Relaxed crystal structures

InGaSe3 (Cm), relaxed in r2SCAN+rVV10:
{"group": "Cm", "cell": {"a": 13.218, "b": 3.944, "c": 5.696, "beta": 115.73}, "sites": [["Ga", "2a", 0.3333, 0, 0.3333], ["In", "2a", 0.6523, 0, 0.6562], ["Se", "2a", 0.4826, 0, 0.2191], ["Se", "2a", 0.8404, 0, 0.6048], ["Se", "2a", 0.1507, 0, 0.9582]]}

RhIrSe3 (Pca21), relaxed in r2SCAN+rVV10:
{"group": "Pca2_1", "cell": {"a": 6.315, "b": 8.928, "c": 6.449}, "sites": [["Rh", "4a", 0.0019, 0.8576, 0.0338], ["Ir", "4a", 0.0013, 0.6425, 0.469], ["Se", "4a", 0.1412, 0.9004, 0.394], ["Se", "4a", 0.1392, 0.5986, 0.1064], ["Se", "4a", 0.7039, 0.751, 0.2522]]}

CoIrSe3 (P21/c), relaxed in r2SCAN+rVV10:
{"group": "P2_1/n", "cell": {"a": 6.183, "b": 6.307, "c": 8.768, "beta": 89.81}, "sites": [["Co", "4e", 0.2521, 0.0308, 0.1059], ["Ir", "4e", 0.2515, 0.4639, 0.892], ["Se", "4e", 0.3852, 0.3878, 0.1564], ["Se", "4e", 0.3943, 0.0965, 0.8535], ["Se", "4e", 0.9534, 0.2414, 0.0029]]}

HgGeSe3 (P2221), relaxed in r2SCAN+rVV10:
{"group": "P222_1", "cell": {"a": 15.443, "b": 5.954, "c": 6.042}, "sites": [["Hg", "2a", 0.9138, 0, 0], ["Hg", "2b", 0.1181, 0.5, 0], ["Ge", "2a", 0.2751, 0, 0], ["Ge", "2b", 0.4253, 0.5, 0], ["Se", "2c", 0, 0.2802, 0.25], ["Se", "4e", 0.2053, 0.7668, 0.2629], ["Se", "4e", 0.3525, 0.2454, 0.2376], ["Se", "2d", 0.5, 0.7376, 0.25]]}

HgSnSe3 (C222), relaxed in r2SCAN+rVV10:
{"group": "C222", "cell": {"a": 49.733, "b": 5.999, "c": 6.034}, "sites": [["Hg", "2a", 0, 0, 0], ["Hg", "2c", 0.5, 0, 0.5], ["Hg", "4f", 0.0627, 0, 0.5], ["Hg", "4e", 0.565, 0, 0], ["Sn", "4e", 0.1196, 0, 0], ["Sn", "4e", 0.6717, 0, 0], ["Sn", "4f", 0.7239, 0, 0.5], ["Se", "8l", 0.0319, 0.2535, 0.2472], ["Se", "8l", 0.096, 0.7375, 0.2705], ["Se", "8l", 0.1464, 0.2444, 0.265], ["Se", "8l", 0.1978, 0.7645, 0.2499], ["Se", "4k", 0.25, 0.25, 0.2363]]}

RhIrSe3 (R-3), no spin, relaxed in r2SCAN+rVV10:
{"group": "R-3", "cell": {"a": 6.297, "c": 16.473}, "sites": [["Rh", "6c", 0, 0, 0.3512], ["Ir", "6c", 0, 0, 0.1493], ["Se", "18f", 0.2997, 0.0015, 0.25]]}

RhIrSe3 (R-3), relaxed in r2SCAN+rVV10:
{"group": "R-3", "cell": {"a": 6.297, "c": 16.472}, "sites": [["Rh", "6c", 0, 0, 0.3512], ["Ir", "6c", 0, 0, 0.1493], ["Se", "18f", 0.2997, 0.0016, 0.25]]}

CoRhSe3 (R-3), relaxed in r2SCAN+rVV10:
{"group": "R-3", "cell": {"a": 6.127, "c": 16.214}, "sites": [["Rh", "6c", 0, 0, 0.3511], ["Co", "6c", 0, 0, 0.152], ["Se", "18f", 0.3061, 0.0072, 0.2466]]}

RhIrSe3 (R3c), relaxed in r2SCAN+rVV10:
{"group": "R3c", "cell": {"a": 6.293, "c": 16.475}, "sites": [["Rh", "6a", 0, 0, 0.3512], ["Ir", "6a", 0, 0, 0.1494], ["Se", "18b", 0.2997, 0.0012, 0.2507]]}

RhIrSe3 (P21/c), relaxed in r2SCAN+rVV10:
{"group": "P2_1/n", "cell": {"a": 6.318, "b": 6.45, "c": 8.925, "beta": 89.89}, "sites": [["Rh", "4e", 0.252, 0.031, 0.1078], ["Ir", "4e", 0.2512, 0.4663, 0.8926], ["Se", "4e", 0.3915, 0.392, 0.1503], ["Se", "4e", 0.3891, 0.1045, 0.8485], ["Se", "4e", 0.9541, 0.2507, 0.0001]]}

RhIrSe3 (P21/c), relaxed in r2SCAN+rVV10:
{"group": "P2_1/c", "cell": {"a": 6.309, "b": 6.519, "c": 18.003, "beta": 89.95}, "sites": [["Rh", "4e", 0.4995, 0.261, 0.1785], ["Rh", "4e", -0.0026, 0.191, 0.0739], ["Ir", "4e", 1.0006, 0.7634, 0.1788], ["Ir", "4e", 0.5018, 0.6903, 0.0747], ["Se", "4e", 0.642, 0.6228, 0.2024], ["Se", "4e", 0.86, 0.1253, 0.2025], ["Se", "4e", 0.6471, 0.3419, 0.0517], ["Se", "4e", 0.8503, 0.8435, 0.0526], ["Se", "4e", 0.2019, 0.4775, 0.1245], ["Se", "4e", 0.2968, 0.9759, 0.1242]]}
